Relaxed structures: amorphous Sb45In20Ge5S30

A learned potential made each cell by melting and quenching, and DFT then relaxed it at 0 K.

A cell of the glass, with its volume free (Ge5In20S29Sb44), relaxed in r2SCAN+rVV10:
98
Lattice="13.9755 0 0 0 13.9755 0 0 0 13.9755" pbc="T T T"
Sb 6.716 0.449 0.118
In 12.505 11.124 0.226
S 11.327 13.449 0.158
S 0.339 1.385 0.348
S 8.882 8.933 0.754
Sb 12.539 4.842 1.008
S 2.569 4.233 1.109
S 0.756 12.05 1.064
S 5.782 6.094 1.395
In 2.22 6.878 1.351
Sb 13.563 7.9 1.419
In 10.297 1.707 1.505
S 3.187 9.281 1.451
In 5.681 8.816 1.571
Sb 4.39 0.875 1.709
S 6.206 11.356 1.932
S 8.254 0.24 2.029
Ge 10.125 5.624 2.045
S 8.965 3.741 2.532
Sb 12.813 2.605 2.847
Sb 0.714 10.237 2.795
S 12.1 10.821 2.842
Sb 3.969 12.263 2.771
In 13.118 13.444 3.055
In 9.684 9.741 3.284
In 1.852 2.778 3.466
S 2.948 6.493 3.821
Ge 5.646 1.606 3.95
Sb 5.272 5.809 3.855
Sb 13.21 6.567 3.881
In 8.005 12.164 3.872
S 6.353 8.262 3.977
S 1.872 0.214 4.062
Sb 10.44 7.038 4.332
In 8.048 2.54 4.608
S 4.147 3.182 4.607
S 9.65 0.566 4.857
Sb 5.323 13.188 5.24
Sb 4.39 9.299 5.285
Sb 12.207 2.796 5.721
Sb 0.514 8.297 5.84
Sb 0.827 3.993 6.096
Ge 2.771 0.033 6.157
Sb 7.918 4.776 6.344
Sb 13.169 12.493 6.251
Sb 12.143 9.812 6.711
Sb 1.904 11.505 6.726
Sb 10.752 5.056 6.78
Sb 8.475 10.766 6.932
Sb 4.275 7.022 7.074
Sb 8.179 7.865 7.088
Sb 10.016 13.891 7.205
Sb 5.601 10.806 7.46
Sb 7.173 0.126 7.726
Sb 13.866 6.202 7.729
Sb 1.769 1.95 7.895
Sb 4.267 3.362 8.18
Sb 7.781 2.899 8.438
Sb 10.641 2.393 8.752
In 10.471 7.726 8.883
Sb 13.234 13.717 8.875
Sb 6.03 8.259 8.976
Sb 2.035 7.553 9.128
Sb 12.957 9.674 9.442
Ge 9.146 11.202 9.518
Sb 1.218 11.646 9.563
S 3.527 13.75 9.613
In 3.083 5.103 10.183
S 3.552 9.701 10.233
Sb 4.872 1.639 10.412
S 8.692 5.329 10.421
Sb 11.535 11.975 10.431
Sb 7.489 13.056 10.45
In 4.886 11.814 10.613
Sb 11.119 5.489 10.714
S 9.077 9.259 10.805
S 0.799 4.218 11.004
Sb 9.622 1.098 11.165
In 7.564 3.159 11.411
S 5.435 5.044 11.568
In 7.124 7.15 11.695
Sb 0.471 7.421 11.777
In 1.727 13.166 12.328
S 0.607 9.789 12.527
Sb 12.576 0.902 12.582
S 3.694 1.994 12.581
S 2.723 6.942 12.723
S 11.024 6.905 12.847
In 10.673 9.497 12.847
In 3.218 9.62 12.83
S 5.821 8.987 13.006
S 4.045 12.089 13.021
In 1.459 3.181 13.067
Sb 10.926 3.238 13.14
In 7.442 11.148 13.345
In 4.842 4.164 13.867
Ge 8.895 6.694 13.947
S 7.078 2.924 13.954

A cell of the glass, with its volume free (Ge5In20S31Sb46), relaxed in r2SCAN+rVV10:
102
Lattice="14.2232 0 0 0 14.2232 0 0 0 14.2232" pbc="T T T"
S 8.209 13.153 0.088
Sb 10.57 2.268 0.169
Sb 5.382 5.718 0.341
S 11.614 10.1 0.264
S 9.711 6.356 0.382
Sb 3.574 12.782 0.697
Sb 11.334 13.792 0.824
Sb 7.53 1.661 1.226
S 4.292 9.647 1.177
Sb 14.099 0.357 1.329
Sb 13.123 4.995 1.34
In 6.332 8.174 1.571
Sb 1.285 3.433 1.703
In 10.491 8.28 1.796
Sb 2.951 6.04 1.939
Sb 1.093 11.874 1.931
S 3.671 0.624 2.084
Ge 9.228 5.014 2.151
Sb 6.658 4.186 2.418
S 8.42 9.508 2.695
Ge 5.808 0.338 2.827
Sb 11.201 3.3 2.766
Sb 2.59 8.91 2.784
S 12.659 8.291 3.145
S 6.083 12.333 3.053
S 11.074 11.686 3.54
S 13.266 0.774 3.727
In 8.559 11.933 3.747
S 9.171 0.24 3.78
S 9.615 6.501 3.843
S 5.899 7.411 4.037
Ge 1.4 3.439 4.392
Sb 3.6 5.044 4.639
Ge 12.091 10.001 4.635
In 1.012 13.311 4.584
Sb 4.561 9.566 4.801
S 5.745 0.973 5.028
In 11.884 6.594 5.109
In 8.065 8.302 5.062
In 11.328 0.034 5.174
S 7.811 4.092 5.41
S 3.213 11.887 5.491
Sb 2.428 1.358 5.7
In 8.262 1.638 5.712
Sb 13.352 4.07 5.669
Sb 1.764 6.991 5.763
In 5.594 12.708 5.776
S 10.56 8.81 5.949
S 7.567 10.949 5.93
In 13.68 11.538 6.214
S 10.734 2.304 6.341
In 5.773 4.911 6.708
Ge 9.201 5.244 7.065
S 7.434 6.895 7.226
Sb 11.043 12.363 7.232
Sb 3.887 8.206 7.283
Sb 0.492 0.42 7.613
Sb 0.953 5.037 7.698
Sb 14.17 9.185 7.842
S 8.151 0.395 7.886
In 2.581 12.582 7.948
S 5.113 12.944 8.291
Sb 4.217 3.177 8.455
Sb 12.774 6.405 8.474
Sb 8.24 11.099 8.741
In 10.047 2.045 8.775
S 8.295 3.982 8.817
Sb 9.953 8.643 8.828
In 5.992 1.038 8.956
Sb 2.35 9.974 9.113
S 11.254 13.903 9.175
S 11.989 4.061 9.421
Sb 12.142 10.45 9.488
Sb 6.097 9.315 9.675
Sb 0.526 2.048 10.016
Sb 2.902 6.693 10.235
Sb 4.971 4.757 10.712
In 13.247 13.925 10.791
Sb 3.023 0.968 10.919
Sb 13.221 7.258 11.199
S 9.867 1.98 11.337
S 9.723 8.097 11.302
S 8.721 11.523 11.265
S 6.453 0.285 11.433
Sb 4.482 10.893 11.447
In 8.343 4.477 11.475
Sb 0.728 11.685 11.469
Sb 11.388 5.001 11.635
Sb 7.273 7.68 11.873
In 9.048 13.948 12.001
Sb 1.071 5.53 12.098
In 10.909 10.366 12.104
Sb 3.967 8.201 12.512
S 11.531 13.195 12.643
Sb 3.661 3.127 12.722
Sb 6.444 2.354 12.831
In 6.749 11.484 13.097
Sb 1.668 13.881 13.057
Sb 13.05 3.279 13.237
S 7.703 9.173 13.779
Sb 1.489 7.724 13.941
In 14.122 10.303 13.884

A cell of the glass, with its volume free (Ge5In20S29Sb44), relaxed in r2SCAN+rVV10:
98
Lattice="14.0574 0 0 0 14.0574 0 0 0 14.0574" pbc="T T T"
In 1.031 9.015 0.391
Sb 11.762 0.141 0.619
S 0.793 4.139 0.558
Sb 6.441 2.856 0.924
Sb 4.456 11.49 0.974
Sb 10.95 9.884 1.208
Sb 8.949 11.956 1.25
S 3.034 7.644 1.28
In 2.491 2.279 1.37
S 13.384 7.434 1.484
Ge 13.119 11.686 1.608
In 1.392 5.945 2.252
Sb 12.629 2.245 2.394
Sb 5.494 5.229 2.457
Sb 6.717 10.472 2.491
S 0.959 10.473 2.608
Sb 8.256 6.841 2.745
S 4.371 1.154 2.908
Sb 10.422 4.925 2.901
S 0.766 1.375 3.056
S 3.256 4.265 3.125
Sb 3.697 12.888 3.396
In 9.848 9.012 3.649
In 13.736 8.648 3.72
S 12.258 11.881 3.765
Sb 8.75 2.766 3.93
Sb 9.912 12.75 3.899
In 5.372 7.894 4.149
Sb 6.335 12.524 4.474
S 0.994 6.753 4.631
S 3.671 9.767 4.921
Sb 12.301 1.019 5.01
Sb 6.464 4.204 4.991
In 0.814 12.593 4.972
In 3.864 2.465 5.086
S 11.764 8.493 5.199
S 9.031 10.848 5.186
In 11.504 5.889 5.527
Sb 13.648 3.461 5.615
Sb 8.293 6.313 5.984
Sb 9.955 1.998 6.429
S 6.893 8.254 6.449
S 4.103 6.198 6.453
In 2.279 8.183 6.456
S 0.617 10.149 6.557
Sb 5.183 10.872 6.613
S 5.659 0.99 6.674
Sb 1.779 2.294 7.042
S 3.26 12.576 7.082
In 9.07 12.936 7.428
Ge 11.951 3.356 7.703
Sb 13.337 13.532 7.764
Sb 7.04 2.871 7.929
In 2.507 4.844 7.943
In 12.481 9.227 7.893
S 11.602 11.878 8.023
S 0.811 6.716 8.072
Ge 4.584 13.958 8.361
In 5.333 7.183 8.478
Sb 11.583 5.913 8.57
S 3.741 9.172 8.698
In 1.318 11.646 8.726
Sb 8.728 5.363 8.841
S 6.004 12.388 9.057
Sb 9.157 9.286 9.185
Ge 12.359 1.516 9.356
Sb 7.818 1.078 10.046
Sb 3.473 1.724 9.997
S 3.734 5.625 10.025
S 0.416 9.674 10.081
In 1.981 7.618 10.19
Sb 7.442 7.365 10.428
Sb 5.888 3.2 10.539
Sb 8.871 11.9 10.498
In 4.8 10.583 10.684
Sb 10.266 2.398 10.79
Sb 0.183 2.765 10.821
Sb 11.347 8.735 11.007
S 2.766 12.078 11.093
Sb 12.289 4.931 11.372
S 13.245 12.577 11.451
S 0.339 6.547 12.028
S 3.432 8.596 12.113
In 0.898 10.799 12.299
Sb 11.166 11.415 12.275
In 3.834 0.239 12.364
Ge 1.82 4.81 12.55
Sb 7.033 10.934 12.498
In 13.786 0.753 12.812
Sb 7.908 4.622 13.143
Sb 3.961 6.49 13.281
Sb 9.59 1.493 13.434
Sb 10.472 7.605 13.547
S 4.335 2.929 13.678
Sb 6.142 13.408 13.726
Sb 7.633 7.398 13.891
S 1.903 0.126 13.998
Sb 10.617 4.245 14.046

A cell of the glass, with its volume free (Ge5In20S31Sb46), relaxed in r2SCAN+rVV10:
102
Lattice="14.2499 0 0 0 14.2499 0 0 0 14.2499" pbc="T T T"
S 4.109 8.619 0.024
Sb 13.047 8.273 0.177
Sb 2.319 2.85 0.636
Sb 8.619 2.816 0.85
In 5.72 11.048 0.875
Sb 0.912 6.477 1.024
Sb 7.74 8.436 1.227
Sb 4.311 0.819 1.726
Sb 9.981 10.228 1.676
S 13.351 11.952 1.656
Sb 9.588 6.176 1.761
Sb 10.816 1.349 2.093
S 3.035 10.755 2.069
Sb 3.277 8.306 2.344
Sb 3.523 4.611 2.535
Sb 12.418 3.915 2.562
Sb 11.602 8.058 2.67
Sb 8.166 13.341 2.676
Sb 0.248 2.003 3.202
S 5.81 12.911 3.24
In 11.978 13.181 3.436
Sb 5.571 2.793 3.489
Sb 6.026 7.593 3.454
Sb 14.132 6.107 3.62
Sb 8.781 1.434 4.228
Sb 9.765 11.5 4.234
In 2.315 11.56 4.278
Sb 8.563 5.364 4.396
S 2.39 14.018 4.547
Sb 1.704 4.052 4.644
S 1.79 8.101 5.11
S 14.236 11.112 5.075
Sb 10.983 3.916 5.237
Sb 7.051 9.547 5.216
Sb 12.948 0.851 5.374
Sb 9.438 7.858 5.503
In 4.82 13.768 5.45
S 4.556 2.089 5.62
S 4.907 5.769 5.918
S 4.021 11.215 6.123
Ge 0.337 9.292 6.341
Sb 9.882 0.039 6.534
In 12.544 5.952 6.621
S 12.512 8.504 6.569
In 0.632 13.504 6.712
In 2.691 6.377 6.768
Sb 7.202 2.833 6.906
In 10.773 10.879 7.314
Sb 7.123 13.314 7.273
Sb 9.97 2.612 7.847
S 0.527 5.594 7.818
Sb 6.439 8.591 7.881
Sb 2.806 12.145 8.119
Sb 5.808 5.04 8.244
Sb 8.85 6.957 8.218
S 12.963 12.067 8.164
S 1.095 1.544 8.411
Ge 1.538 9.817 8.419
S 3.194 8.305 8.497
Ge 3.563 1.694 8.731
S 3.578 4.057 8.78
Sb 7.923 10.876 8.788
In 13.789 3.47 9.047
Sb 6.556 1.121 9.128
S 11.711 5.004 9.1
Sb 10.576 8.733 9.72
S 0.249 9.6 10.218
In 12.204 12.896 10.328
In 9.295 1.338 10.379
S 9.679 13 10.415
S 12.553 1.121 10.523
Sb 12.698 6.819 10.538
S 6.866 3.788 10.615
In 2.115 5.854 10.646
In 4.346 9.071 10.779
S 1.503 12.798 10.881
Ge 3.962 13.253 11.019
In 0.888 1.107 11.14
S 5.039 6.664 11.148
S 3.526 1.343 11.191
S 0.496 3.677 11.359
Sb 6.817 10.348 11.497
In 6.959 13.358 11.579
In 7.539 5.986 11.729
Sb 1.791 9.035 12.098
Sb 8.977 8.44 12.163
S 12.72 11.464 12.39
Sb 9.653 3.302 12.473
In 5.627 3.104 12.705
In 9.813 11.537 12.89
In 12.075 1.868 12.972
S 3.328 4.223 12.99
Sb 11.463 6.182 13.098
Sb 1.649 11.783 13.173
S 3.991 12.614 13.351
In 4.594 6.311 13.62
S 14.241 0.468 13.711
S 10.797 13.943 13.896
Sb 13.42 4.235 14.041
S 6.741 5.186 14.115
Ge 12.824 13.003 14.051
Sb 6.605 0.891 14.178

A cell of the glass, with its volume free (Ge5In20S29Sb44), relaxed in r2SCAN+rVV10:
98
Lattice="13.9682 0 0 0 13.9682 0 0 0 13.9682" pbc="T T T"
S 5.399 3.377 0.181
Ge 2.177 8.741 0.43
Sb 7.065 8.858 0.518
S 5.666 10.987 0.468
In 7.701 12.49 0.567
S 10.391 7.204 0.714
Ge 6.921 1.91 0.786
In 7.189 5.685 0.778
Sb 13.684 7.795 0.818
S 10.625 0.225 0.971
S 12.175 3.915 1.289
S 8.604 3.19 1.633
In 1.591 12.14 1.746
Sb 0.929 5.427 1.891
Sb 13.01 1.265 2.045
S 3.38 5.856 2.287
S 6.554 0.477 2.436
S 2.607 9.9 2.361
Sb 9.506 11.206 2.429
Ge 3.086 1.863 2.579
Sb 10.427 7.54 3.141
S 13.493 12.847 3.069
S 3.233 13.565 3.111
Sb 7.826 9.083 3.346
In 5.051 11.03 3.269
In 8.883 1.156 3.431
Sb 12.788 9.241 3.372
S 0.997 2.289 3.52
In 11.118 4.497 3.568
S 6.452 5.446 3.622
In 4.486 3.828 4.036
In 4.539 7.601 4.104
S 11.205 1.871 4.206
S 9.054 12.719 4.381
Sb 0.422 7.219 4.696
In 8.489 4.627 4.836
In 1.081 13.838 4.898
Sb 5.588 1.475 5.481
Sb 11.335 13.183 5.456
S 7.994 2.162 5.621
S 1.75 11.509 5.624
Sb 12.713 5.179 5.896
Sb 3.178 5.507 5.938
S 2.86 1.263 6.12
Sb 11.651 10.326 6.055
In 1.099 3.301 6.186
Sb 10.37 6.904 6.664
Sb 7.872 9.889 6.658
Sb 6.256 12.391 6.738
S 13.513 1.064 6.772
In 11.031 2.604 6.899
Ge 0.178 10.587 6.972
Sb 1.639 8.339 7.158
S 10.095 0.054 7.432
Sb 5.583 5.686 7.589
S 5.061 2.16 7.932
Sb 8.857 4.821 7.879
Sb 5.487 8.697 7.864
Sb 3.734 11.802 8.102
Ge 3.256 0.582 8.285
Sb 11.483 8.658 8.619
Sb 0.085 6.595 8.768
Sb 1.819 4.3 8.983
In 11.184 12.329 9.003
In 0.616 0.798 9.203
Sb 7.274 2.007 9.231
Sb 9.138 10.293 9.233
Sb 0.042 11.887 9.329
Sb 7.405 13.051 9.349
Sb 11.862 4.007 9.765
Sb 4.335 5.209 10.18
Sb 7.809 6.261 10.349
Sb 5.131 11.847 10.623
Sb 6.197 9.027 10.703
S 11.567 0.206 10.946
Sb 3.5 7.902 10.925
Sb 0.272 3 11.044
Sb 10.261 7.578 11.034
Sb 9.997 2.218 11.115
In 13.652 9.904 11.429
S 3.634 1.474 11.593
In 5.881 2.972 11.562
Sb 0.172 7.101 11.704
S 8.08 4.56 12.071
Sb 11.779 5.537 12.263
S 8.814 11.62 12.3
S 2.158 10.143 12.563
In 10.945 12.763 12.901
S 7.499 0.668 13.039
Sb 1.307 12.719 12.997
Sb 4.161 13.42 12.962
Sb 1.893 4.943 13.125
In 9.747 9.36 13.307
S 12.164 10.66 13.444
Sb 4.031 6.899 13.638
S 0.296 1.12 13.775
In 2.681 2.337 13.922
In 10.48 2.607 13.907

A cell of the glass, with its volume free (Ge5In20S31Sb46), relaxed in r2SCAN+rVV10:
102
Lattice="14.1467 0 0 0 14.1467 0 0 0 14.1467" pbc="T T T"
Sb 8.137 4.568 0.102
In 12.246 0.048 0.286
Sb 0.611 6.551 0.297
S 6.787 0.291 0.691
S 1.413 13.823 0.716
In 4.158 14.002 0.707
Sb 3.291 7.962 0.969
Sb 0.53 3.694 1.116
S 12.7 11.65 1.107
S 7.375 11.079 1.444
In 10.126 11.078 1.377
Sb 10.861 6.958 1.565
Sb 9.917 3.087 1.869
Sb 1.443 11.61 1.853
Sb 3.726 5.277 1.988
S 4.001 11.664 1.988
Sb 6.719 8.221 2.299
Sb 13.471 8.098 2.446
S 11.534 4.762 2.742
S 10.172 0.011 2.841
In 7.912 13.057 2.891
In 0.765 1.122 3.03
S 3.599 0.843 3.057
Sb 6.427 5.438 3.062
Ge 9.194 8.09 3.413
Sb 5.601 2.116 3.811
S 0.109 6.187 3.799
Ge 10.096 10.325 3.847
Sb 2.882 8.892 4.495
In 4.358 12.484 4.461
Sb 8.642 3.253 4.604
S 6.59 -0.001 4.711
Sb 5.715 9.426 4.859
S 12.444 1.922 4.989
S 8.539 11.446 4.992
Sb 10.155 0.831 5.201
Sb 2.184 3.454 5.153
Sb 1.318 12.276 5.246
In 10.862 4.905 5.322
Sb 12.208 9.758 5.315
S 9.145 7.083 5.474
Sb 12.576 12.572 5.539
Sb 3.244 6.258 5.633
Sb 6.1 6.526 5.786
Sb 13.212 6.415 6.054
Ge 4.607 2.828 6.295
Sb 1.78 0.611 6.532
In 7.042 3.821 7.057
Sb 2.162 10.082 7.066
Ge 12.861 2.383 7.181
In 10.214 8.839 7.168
Sb 4.507 0.285 7.343
Sb 0.539 4.329 7.345
S 10.809 3.126 7.578
In 7.934 12.832 7.566
Sb 4.897 10.727 7.754
Sb 2.77 6.875 8.41
S 8.269 9.942 8.403
Sb 12.647 12.487 8.44
S 7.683 1.763 8.472
S 10.522 13.771 8.589
Sb 11.652 6.999 8.837
Sb 0.063 0.741 8.85
Sb 5.332 8.026 8.973
S 13.144 8.93 8.967
Sb 3.794 4.35 9.491
Sb 8.311 5.131 9.472
S 4.012 0.614 9.784
S 1.589 11.617 9.927
In 10.03 2.971 10.055
In 1.086 8.942 10.339
In 4.259 12.156 10.272
Ge 8.888 9.497 10.522
In 6.374 1.32 10.596
Sb 13.854 5.341 10.571
S 10.712 10.796 10.683
S 7.251 12.992 10.732
Sb 5.955 5.495 11.041
In 9.774 13.195 10.953
Sb 12.781 2.724 11.072
Sb 9.788 7.033 11.088
Sb 3.925 9.14 11.229
Sb 2.322 5.084 11.881
S 7.204 9.916 11.933
S 12.918 13.044 11.888
S 9.803 1.358 12.009
Sb 1.212 13.05 11.987
S 14.109 9.221 12.724
Sb 1.634 2.501 12.855
Sb 12.296 6.162 12.908
In 12.064 10.778 12.918
S 4.512 12.328 12.852
In 7.507 2.067 13.023
S 4.582 7.524 13.049
In 7.148 12.291 13.295
S 4.009 2.024 13.391
Sb 1.965 10.591 13.351
In 7.765 7.827 13.488
S 9.788 12.753 13.625
Sb 12.132 3.382 13.819
In 5.123 4.402 13.781
S 10.34 9.071 14.001
